Relaxed point defects in Ti5Si4 (P41212)

Each is one defect in a periodic cell, named by the atoms that it adds and removes. Nearby atoms may have rearranged, and its site needn't be the most stable one. Unless it was free, the lattice is the bulk crystal's, which may come from another functional.

Ta in place of one Ti atom (Si32TaTi39), relaxed in r2SCAN:
72
Lattice="6.6844 6.6844 0 -6.6844 6.6844 0 0 0 12.1566" pbc="T T T"
Ta -5.534 7.834 0.001
Ti 1.148 7.831 0.001
Ti 3.33 5.65 0.387
Ti -3.365 5.663 0.39
Si 1.345 3.668 0.776
Si 1.337 10.33 0.771
Si -1.368 7.639 0.945
Si 5.299 7.629 0.947
Ti 0.032 5.689 1.483
Ti 0.036 12.373 1.487
Ti -3.369 9.024 1.562
Ti 3.318 9.03 1.56
Si -1.962 4.295 2.096
Si -1.966 10.979 2.105
Si -4.663 6.979 2.298
Si 2.015 6.988 2.272
Ti 0.028 2.309 2.649
Ti 0.024 8.997 2.652
Ti -4.483 4.483 3.042
Ti 2.202 4.488 3.045
Ti -2.303 6.665 3.433
Ti 4.381 6.666 3.431
Si -0.3 4.676 3.808
Si -0.299 11.359 3.812
Si -4.289 8.655 3.987
Si 2.395 8.651 3.982
Ti -2.341 3.372 4.519
Ti -2.34 10.057 4.524
Ti -5.685 6.657 4.604
Ti 1.001 6.658 4.597
Si -0.949 1.378 5.139
Si -0.947 8.062 5.14
Si -3.643 5.351 5.313
Si 3.043 5.354 5.312
Ti 1.034 3.364 5.691
Ti 1.035 10.047 5.69
Ti -1.141 5.542 6.08
Ti -1.141 12.226 6.08
Ti -3.319 7.717 6.468
Ti 3.364 7.718 6.469
Si -1.332 3.04 6.846
Si -1.329 9.725 6.847
Si -5.305 5.734 7.02
Si 1.379 5.736 7.019
Ti -0.025 0.998 7.555
Ti -3.311 4.342 7.64
Ti 3.374 4.343 7.636
Ti -0.025 7.684 7.562
Si 1.972 2.393 8.173
Si 1.968 9.078 8.177
Si 4.676 6.383 8.347
Si -2.006 6.383 8.35
Ti -0.018 4.38 8.726
Ti -0.017 11.065 8.729
Ti -2.199 2.2 9.117
Ti -2.195 8.885 9.114
Ti -4.373 6.71 9.51
Ti 2.314 6.707 9.507
Si 0.295 2.02 9.861
Si 0.305 8.698 9.886
Si -2.388 4.721 10.063
Si 4.296 4.717 10.054
Ti 2.342 3.313 10.597
Ti 2.348 10.001 10.599
Ti -0.994 6.715 10.676
Ti 5.69 6.718 10.673
Si 0.956 5.315 11.214
Si 0.946 11.982 11.212
Si -3.016 8.028 11.383
Si 3.647 8.02 11.388
Ti -1.02 3.318 11.769
Ti -1.033 10.012 11.772

Ta in place of one Si atom (Si31TaTi40), relaxed in r2SCAN:
72
Lattice="6.6844 6.6844 0 -6.6844 6.6844 0 0 0 12.1566" pbc="T T T"
Ti -5.539 7.808 0.014
Ti -3.365 5.642 0.409
Ti 3.317 5.649 0.392
Si 1.332 3.599 0.821
Si 1.343 10.333 0.769
Si -1.353 7.642 0.954
Si 5.301 7.597 0.965
Ti 0.034 5.648 1.457
Ti 0.032 12.353 1.494
Ti -3.361 9.001 1.591
Ti 3.317 9.015 1.564
Si -1.974 4.279 2.116
Si -1.97 10.965 2.108
Si -4.677 6.973 2.287
Si 2.003 6.983 2.274
Ti 0.02 2.281 2.671
Ti 0.026 8.995 2.663
Ti 2.195 11.162 3.048
Ti 2.205 4.476 3.056
Ti -2.309 6.654 3.434
Ti 4.37 6.652 3.428
Si -0.298 4.664 3.809
Si -0.307 11.356 3.815
Si -4.292 8.638 3.997
Si 2.391 8.641 3.985
Ti -2.349 3.364 4.507
Ti -2.345 10.048 4.529
Ti -5.688 6.65 4.607
Ti 0.993 6.653 4.585
Si -0.955 1.365 5.13
Si -0.949 8.059 5.143
Si -3.645 5.346 5.314
Si 3.047 5.354 5.31
Ti 1.032 3.363 5.687
Ti 1.026 10.051 5.69
Ti -1.147 5.545 6.072
Ti -1.141 12.226 6.084
Ti -3.33 7.723 6.453
Ti 3.355 7.715 6.475
Si -1.37 3.02 6.809
Si -1.335 9.731 6.859
Si -5.308 5.741 7.018
Si 1.39 5.759 6.981
Ti -0.022 1.014 7.565
Ti -3.309 4.364 7.649
Ti -0.024 7.69 7.57
Ti 3.367 4.357 7.65
Si 1.979 2.387 8.173
Si 1.958 9.116 8.157
Si -2.032 6.41 8.327
Si 4.698 6.383 8.348
Ti -0.062 4.349 8.553
Ti -0.014 11.1 8.739
Ti -2.199 2.203 9.107
Ti -2.187 8.906 9.138
Ti -4.369 6.713 9.525
Ti 2.34 6.777 9.462
Si 0.292 2.072 9.893
Si 0.323 8.756 9.882
Si -2.312 4.716 10.057
Si 4.278 4.762 10.089
Ti 2.397 3.277 10.617
Ti -1.007 6.791 10.641
Ti 2.381 10.026 10.594
Ti 5.704 6.742 10.67
Ta 0.834 5.194 11.043
Si 0.952 11.997 11.221
Si -3.033 8.003 11.423
Si 3.653 8.024 11.394
Ti -1.036 10.019 11.777
Ti -1.114 3.248 11.857
Ti 1.154 7.845 12.136
